Relaxed crystal structures

Mn2FeTaO6 (R3), relaxed in HSE06:
{"group": "R3", "cell": {"a": 5.217, "c": 14.353}, "sites": [["Mn", "3a", 0, 0, 0.36], ["Mn", "3a", 0, 0, 0.6394], ["Ta", "3a", 0, 0, 0.1502], ["Fe", "3a", 0, 0, 0.8548], ["O", "9b", 0.3079, 0.0187, 0.2449], ["O", "9b", 0.6788, 0.9722, 0.7549]]}

CuMn2(PO4)2 (P21/c), relaxed in r2SCAN+U:
{"group": "P2_1/c", "cell": {"a": 6.162, "b": 4.744, "c": 10.647, "beta": 90.89}, "sites": [["Cu", "2a", 0, 0, 0], ["Mn", "4e", 0.258, 1.0121, 0.2842], ["P", "4e", 0.2344, 0.4483, 0.1021], ["O", "4e", 0.2242, 0.7721, 0.0958], ["O", "4e", 0.212, 0.1888, 0.4699], ["O", "4e", 0.0475, 0.3171, 0.1794], ["O", "4e", 0.4403, 0.3484, 0.1713]]}
